Relaxed structures from a DFT study of the reaction AsH3(g) → AsH2* + H* (dissociative adsorption; AsH2 goes to the Ga atom and H to the P atom) at two bonded surface atoms (bare Ga and bare P) on clean GaP(110)

They can include metastable forms, forms that only their symmetry keeps from distorting, and reference structures, such as a clean host or a free molecule. Many lattices were held, and may come from another functional. Learned potentials proposed many of the starting structures, and made any amorphous part.

A slab (1 As, 30 Ga, 15 H and 30 P atoms), relaxed in r2SCAN+rVV10 with the first 24 atoms held:
76
Lattice="11.5332 0 0 0 10.8736 0 0 0 25" pbc="T T F"
H 1.922 3.625 6
H 5.767 3.625 6
H 9.611 3.625 6
H 1.922 9.062 6
H 5.767 9.062 6
H 9.611 9.062 6
H 0 0.534 6.114
H 3.844 0.534 6.114
H 7.689 0.534 6.114
H 0 5.97 6.114
H 3.844 5.97 6.114
H 7.689 5.97 6.114
P 0 1.359 7.282
P 3.844 1.359 7.282
P 7.689 1.359 7.282
Ga 1.922 2.718 7.282
Ga 5.767 2.718 7.282
Ga 9.611 2.718 7.282
P 0 6.796 7.282
P 3.844 6.796 7.282
P 7.689 6.796 7.282
Ga 1.922 8.155 7.282
Ga 5.767 8.155 7.282
Ga 9.611 8.155 7.282
P 1.922 4.012 9.218
P 5.766 4.009 9.219
P 9.611 4.013 9.218
Ga 0.001 5.371 9.178
Ga 3.846 5.371 9.178
Ga 7.686 5.37 9.177
P 1.922 9.449 9.217
P 9.611 9.449 9.216
P 5.766 9.451 9.215
Ga 0 10.81 9.18
Ga 3.844 10.812 9.181
Ga 7.689 10.811 9.18
P 3.843 1.279 11.126
P 7.688 1.279 11.123
P 11.531 1.276 11.126
Ga 1.921 2.645 11.116
Ga 5.765 2.646 11.121
Ga 9.609 2.645 11.115
P 0.003 6.708 11.126
P 3.845 6.712 11.124
P 7.689 6.715 11.12
Ga 1.923 8.081 11.113
Ga 5.765 8.084 11.111
Ga 9.615 8.077 11.109
P 1.924 4.017 13.049
P 5.767 4.01 13.039
P 1.928 9.467 13.034
P 5.764 9.478 13.029
P 9.606 9.454 13.031
P 9.606 4.016 13.05
Ga 3.852 5.376 13.103
Ga 7.676 5.377 13.093
Ga 11.531 5.373 13.108
Ga 3.846 10.847 13.123
Ga 7.692 10.832 13.108
Ga 11.531 10.812 13.105
Ga 5.752 7.734 14.54
Ga 1.931 2.263 14.573
Ga 9.614 2.258 14.569
Ga 1.899 7.726 14.553
Ga 9.609 7.713 14.556
Ga 5.785 2.416 14.745
P 3.831 6.6 15.145
P 7.67 6.589 15.144
P 0.006 1.126 15.16
P 3.856 1.148 15.169
P 7.697 1.121 15.151
P 11.524 6.571 15.165
As 5.982 3.78 16.969
H 5.281 5.067 17.298
H 7.353 4.102 17.489
H 5.503 2.951 18.134

A slab (1 As, 30 Ga, 15 H and 30 P atoms), relaxed in r2SCAN+rVV10 with the first 24 atoms held:
76
Lattice="11.5332 0 0 0 10.8736 0 0 0 25" pbc="T T F"
H 1.922 3.625 6
H 5.767 3.625 6
H 9.611 3.625 6
H 1.922 9.062 6
H 5.767 9.062 6
H 9.611 9.062 6
H 0 0.534 6.114
H 3.844 0.534 6.114
H 7.689 0.534 6.114
H 0 5.97 6.114
H 3.844 5.97 6.114
H 7.689 5.97 6.114
P 0 1.359 7.282
P 3.844 1.359 7.282
P 7.689 1.359 7.282
Ga 1.922 2.718 7.282
Ga 5.767 2.718 7.282
Ga 9.611 2.718 7.282
P 0 6.796 7.282
P 3.844 6.796 7.282
P 7.689 6.796 7.282
Ga 1.922 8.155 7.282
Ga 5.767 8.155 7.282
Ga 9.611 8.155 7.282
P 1.924 4.018 9.211
P 5.767 4.004 9.232
P 9.609 4.012 9.219
Ga 3.853 5.371 9.179
Ga 7.684 5.37 9.179
Ga 11.53 5.369 9.174
P 1.923 9.447 9.219
P 5.768 9.446 9.22
P 9.608 9.451 9.214
Ga 3.847 10.806 9.168
Ga 7.687 10.813 9.179
Ga 11.532 10.807 9.178
P 3.85 1.295 11.096
P 7.686 1.283 11.117
P 11.529 1.283 11.121
Ga 1.917 2.646 11.101
Ga 9.604 2.651 11.122
P 3.848 6.701 11.134
P 7.692 6.702 11.128
P 11.525 6.71 11.114
Ga 1.921 8.066 11.109
Ga 5.771 8.07 11.114
Ga 9.607 8.081 11.107
Ga 5.779 2.664 11.165
P 1.916 4.052 13.013
P 1.915 9.457 13.03
P 5.787 9.457 13.038
P 9.601 9.469 13.018
Ga 3.855 10.771 12.994
P 5.776 3.973 13.117
P 9.599 4.005 13.067
Ga 3.888 5.374 13.128
Ga 7.667 5.373 13.119
Ga 11.506 5.389 13.096
Ga 11.526 10.815 13.09
Ga 7.688 10.862 13.11
Ga 1.775 2.335 14.527
Ga 1.904 7.708 14.547
Ga 9.602 7.731 14.542
Ga 9.583 2.244 14.594
Ga 5.771 7.709 14.564
P 3.877 1.376 14.85
Ga 5.95 2.657 15.101
P 11.518 6.58 15.149
P 7.7 1.085 15.167
P 11.516 1.101 15.179
P 3.831 6.6 15.162
P 7.697 6.59 15.163
H 3.685 0.498 15.945
H 5.353 4.956 16.898
As 5.797 3.577 17.348
H 7.263 3.982 17.32

A slab (1 As, 30 Ga, 15 H and 30 P atoms), relaxed in r2SCAN+rVV10 with the first 24 atoms held:
76
Lattice="11.5332 0 0 0 10.8736 0 0 0 25" pbc="T T F"
H 1.922 3.625 6
H 5.767 3.625 6
H 9.611 3.625 6
H 1.922 9.062 6
H 5.767 9.062 6
H 9.611 9.062 6
H 0 0.534 6.114
H 3.844 0.534 6.114
H 7.689 0.534 6.114
H 0 5.97 6.114
H 3.844 5.97 6.114
H 7.689 5.97 6.114
P 0 1.359 7.282
P 3.844 1.359 7.282
P 7.689 1.359 7.282
Ga 1.922 2.718 7.282
Ga 5.767 2.718 7.282
Ga 9.611 2.718 7.282
P 0 6.796 7.282
P 3.844 6.796 7.282
P 7.689 6.796 7.282
Ga 1.922 8.155 7.282
Ga 5.767 8.155 7.282
Ga 9.611 8.155 7.282
P 1.922 4.013 9.218
P 5.767 4.01 9.218
P 9.611 4.012 9.218
Ga -0.001 5.371 9.178
Ga 3.847 5.37 9.176
Ga 7.687 5.371 9.177
P 1.921 9.45 9.216
P 9.611 9.449 9.217
P 5.767 9.452 9.215
Ga 0 10.81 9.179
Ga 3.844 10.811 9.179
Ga 7.69 10.811 9.18
P 0.001 1.277 11.125
P 3.844 1.278 11.123
P 7.69 1.279 11.124
Ga 1.923 2.645 11.114
Ga 5.767 2.645 11.12
Ga 9.612 2.645 11.116
P 3.844 6.715 11.12
P 7.689 6.712 11.123
P 11.531 6.708 11.126
Ga 1.919 8.078 11.109
Ga 5.768 8.084 11.11
Ga 9.611 8.08 11.112
P 1.926 4.017 13.05
P 5.766 4.009 13.036
P 9.608 4.017 13.049
P 1.925 9.455 13.032
P 5.769 9.477 13.028
P 9.606 9.467 13.032
Ga 0.001 5.374 13.108
Ga 3.857 5.376 13.092
Ga 7.68 5.375 13.101
Ga 0.001 10.814 13.104
Ga 3.841 10.83 13.108
Ga 7.688 10.846 13.121
Ga 5.779 7.731 14.536
Ga 9.632 7.724 14.55
Ga 1.917 2.258 14.567
Ga 9.6 2.264 14.571
Ga 1.921 7.713 14.554
Ga 5.75 2.414 14.741
P 3.86 6.588 15.141
P 7.7 6.597 15.144
P 3.834 1.123 15.15
P 7.676 1.147 15.168
P 11.525 1.127 15.16
P 0.006 6.572 15.165
As 5.543 3.767 16.971
H 6.229 5.05 17.349
H 4.162 4.068 17.477
H 6.009 2.913 18.124

A slab (1 As, 30 Ga, 15 H and 30 P atoms), relaxed in r2SCAN+rVV10 with the first 24 atoms held:
76
Lattice="11.5332 0 0 0 10.8736 0 0 0 25" pbc="T T F"
H 1.922 3.625 6
H 5.767 3.625 6
H 9.611 3.625 6
H 1.922 9.062 6
H 5.767 9.062 6
H 9.611 9.062 6
H 0 0.534 6.114
H 3.844 0.534 6.114
H 7.689 0.534 6.114
H 0 5.97 6.114
H 3.844 5.97 6.114
H 7.689 5.97 6.114
P 0 1.359 7.282
P 3.844 1.359 7.282
P 7.689 1.359 7.282
Ga 1.922 2.718 7.282
Ga 5.767 2.718 7.282
Ga 9.611 2.718 7.282
P 0 6.796 7.282
P 3.844 6.796 7.282
P 7.689 6.796 7.282
Ga 1.922 8.155 7.282
Ga 5.767 8.155 7.282
Ga 9.611 8.155 7.282
P 1.922 4.013 9.217
P 5.766 4.013 9.215
P 9.61 4.012 9.218
Ga 3.843 5.372 9.178
Ga 7.688 5.373 9.178
Ga 11.532 5.372 9.178
P 1.921 9.449 9.217
P 5.767 9.449 9.216
P 9.61 9.448 9.217
Ga 3.844 10.808 9.178
Ga 7.69 10.809 9.179
Ga 11.531 10.809 9.178
P 0 1.276 11.124
P 3.844 1.276 11.123
P 7.69 1.276 11.122
Ga 1.922 2.644 11.112
Ga 5.767 2.643 11.11
Ga 9.612 2.644 11.116
P -0.001 6.708 11.126
P 3.842 6.71 11.124
P 7.688 6.711 11.126
Ga 1.919 8.079 11.113
Ga 5.764 8.079 11.111
Ga 9.611 8.077 11.112
P 1.922 4.017 13.044
P 5.766 4.016 13.03
P 9.607 4.018 13.048
P 1.923 9.459 13.037
P 5.763 9.468 13.03
P 9.611 9.458 13.034
Ga 3.846 5.378 13.108
Ga 7.684 5.38 13.111
Ga 11.531 5.377 13.11
Ga 0 10.818 13.107
Ga 3.842 10.828 13.112
Ga 7.691 10.822 13.106
Ga 5.758 7.724 14.549
Ga 1.918 2.27 14.569
Ga 5.76 2.313 14.615
Ga 9.605 2.266 14.57
Ga 1.916 7.713 14.558
Ga 9.617 7.717 14.558
P 3.839 1.134 15.165
P 7.685 1.125 15.154
P 11.53 1.13 15.163
P 3.843 6.581 15.158
P 7.683 6.594 15.154
P 11.532 6.572 15.164
H 5.973 3.854 16.072
As 6.449 3.863 17.539
H 5.61 2.633 17.86
H 5.295 4.791 17.892

A slab (1 As, 30 Ga, 15 H and 30 P atoms), relaxed in r2SCAN+rVV10 with the first 24 atoms held:
76
Lattice="11.5332 0 0 0 10.8736 0 0 0 25" pbc="T T F"
H 1.922 3.625 6
H 5.767 3.625 6
H 9.611 3.625 6
H 1.922 9.062 6
H 5.767 9.062 6
H 9.611 9.062 6
H 0 0.534 6.114
H 3.844 0.534 6.114
H 7.689 0.534 6.114
H 0 5.97 6.114
H 3.844 5.97 6.114
H 7.689 5.97 6.114
P 0 1.359 7.282
P 3.844 1.359 7.282
P 7.689 1.359 7.282
Ga 1.922 2.718 7.282
Ga 5.767 2.718 7.282
Ga 9.611 2.718 7.282
P 0 6.796 7.282
P 3.844 6.796 7.282
P 7.689 6.796 7.282
Ga 1.922 8.155 7.282
Ga 5.767 8.155 7.282
Ga 9.611 8.155 7.282
P 1.923 4.013 9.218
P 5.766 4.013 9.216
P 9.611 4.013 9.217
Ga 0 5.372 9.179
Ga 3.845 5.373 9.179
Ga 7.688 5.372 9.178
P 1.922 9.449 9.217
P 9.611 9.45 9.217
P 5.767 9.45 9.217
Ga 0 10.81 9.179
Ga 3.844 10.81 9.179
Ga 7.689 10.811 9.18
P 0 1.278 11.125
P 3.844 1.277 11.123
P 7.689 1.277 11.125
Ga 1.923 2.646 11.116
Ga 5.767 2.644 11.112
Ga 9.611 2.646 11.115
P 0 6.71 11.126
P 3.845 6.714 11.124
P 7.69 6.713 11.125
Ga 1.921 8.079 11.112
Ga 5.769 8.083 11.114
Ga 9.612 8.081 11.113
P 1.924 4.02 13.047
P 5.765 4.02 13.031
P 9.61 4.021 13.045
P 1.921 9.46 13.034
P 5.767 9.468 13.034
P 9.609 9.463 13.037
Ga 0.001 5.38 13.111
Ga 3.847 5.384 13.107
Ga 7.686 5.382 13.109
Ga -0.001 10.821 13.108
Ga 3.841 10.824 13.108
Ga 7.689 10.831 13.115
Ga 1.92 2.268 14.571
Ga 5.763 2.319 14.617
Ga 9.605 2.274 14.57
Ga 1.915 7.719 14.559
Ga 5.769 7.725 14.554
Ga 9.616 7.718 14.558
P 3.84 1.128 15.155
P 7.685 1.139 15.167
P 11.528 1.134 15.164
P 3.845 6.589 15.157
P 7.69 6.587 15.157
P 11.532 6.575 15.164
H 5.518 3.814 16.082
As 5.22 3.939 17.591
H 6.272 5.033 17.693
H 6.245 2.86 17.922
